Relaxed structures: Pd(001) on Al2O3(100) (β-gallia structure)

The metal film is strained to fit the substrate, and the learned potential PET-MAD placed it. DFT then relaxed the substrate's upper half and the film's two nearest planes, with the rest of the film rigid.

The substrate's slab alone (32 Al and 48 O atoms), relaxed in r2SCAN+rVV10:
80
Lattice="5.8096 5.6114 0 -5.8096 5.6114 0 0 0 29.0453" pbc="T T F"
O 0 0.238 5.529
O 0 2.686 5.5
O -2.905 5.85 5.529
O 0 5.85 5.529
O 2.905 5.85 5.529
O -2.905 8.297 5.5
O 0 8.297 5.5
O 2.905 8.297 5.5
Al -1.452 1.467 5.748
Al 1.452 1.467 5.748
Al -1.452 7.078 5.748
Al 1.453 7.078 5.748
Al -2.905 4.261 6.349
Al 0 4.261 6.349
Al 2.905 4.261 6.349
Al 0 9.873 6.349
O -4.357 4.24 7.364
O -1.453 4.24 7.364
O 1.452 4.24 7.364
O 4.357 4.24 7.364
O -1.453 1.496 7.563
O 1.452 1.496 7.563
O -1.453 7.108 7.563
O 1.452 7.108 7.563
Al 0 1.459 8.522
Al -2.905 7.07 8.522
Al 0 7.07 8.522
Al 2.905 7.07 8.522
Al -4.357 4.338 9.262
Al -1.452 4.338 9.262
Al 1.452 4.338 9.262
Al 4.357 4.338 9.262
O -2.905 5.516 9.298
O 0 5.516 9.298
O 2.905 5.516 9.298
O 0 11.127 9.298
O -2.905 2.982 9.437
O 0 2.982 9.437
O 2.905 2.982 9.437
O 0 8.594 9.437
O -1.453 4.164 11.191
O 1.452 4.164 11.191
O -1.453 9.776 11.191
O 1.452 9.776 11.191
O -1.453 1.654 11.305
O 1.452 1.654 11.305
O -1.453 7.266 11.305
O 1.452 7.266 11.305
Al -2.905 2.824 11.384
Al -0.001 2.824 11.384
Al 2.904 2.824 11.384
Al -0.001 8.435 11.384
Al -4.357 5.706 12.082
Al -1.452 5.706 12.082
Al 1.453 5.706 12.082
Al 4.358 5.706 12.082
O 0 0.058 13.048
O -2.904 5.669 13.048
O 0 5.669 13.048
O 2.905 5.669 13.048
O -2.905 2.916 13.268
O 0 2.916 13.268
O 2.904 2.916 13.268
O -0.001 8.527 13.268
Al -1.453 2.897 14.28
Al 1.452 2.897 14.28
Al -1.453 8.509 14.28
Al 1.452 8.509 14.28
Al 0 0.082 14.865
Al -2.905 5.693 14.865
Al 0 5.693 14.865
Al 2.905 5.693 14.865
O -4.357 4.475 15.118
O -1.452 4.475 15.118
O 1.452 4.475 15.118
O 4.357 4.475 15.118
O -4.357 6.919 15.093
O -1.453 6.919 15.093
O 1.452 6.919 15.093
O 4.357 6.919 15.093

The strained film alone (36 Pd atoms), relaxed in r2SCAN+rVV10:
36
Lattice="5.8096 5.6114 0 -5.8096 5.6114 0 0 0 29.0453" pbc="T T F"
Pd 0.201 1.883 17.202
Pd -1.735 3.754 17.202
Pd 2.138 3.754 17.202
Pd -3.672 5.624 17.202
Pd 0.201 5.624 17.202
Pd 4.074 5.624 17.202
Pd -1.735 7.495 17.202
Pd 2.138 7.495 17.202
Pd 0.201 9.365 17.202
Pd -1.735 1.884 19.188
Pd -3.671 3.754 19.188
Pd 0.202 3.754 19.188
Pd -5.608 5.625 19.188
Pd -1.735 5.625 19.188
Pd 2.139 5.625 19.188
Pd -3.671 7.495 19.188
Pd 0.202 7.495 19.188
Pd -1.734 9.366 19.188
Pd 0.204 1.885 21.192
Pd -1.733 3.756 21.192
Pd 2.14 3.756 21.192
Pd -3.669 5.626 21.192
Pd 0.204 5.626 21.192
Pd 4.077 5.626 21.192
Pd -1.733 7.497 21.192
Pd 2.14 7.497 21.192
Pd 0.204 9.367 21.192
Pd -1.733 1.885 23.138
Pd -3.669 3.756 23.138
Pd 0.204 3.756 23.138
Pd -5.606 5.626 23.138
Pd -1.733 5.626 23.138
Pd 2.14 5.626 23.138
Pd -3.669 7.497 23.138
Pd 0.204 7.497 23.138
Pd -1.733 9.367 23.138
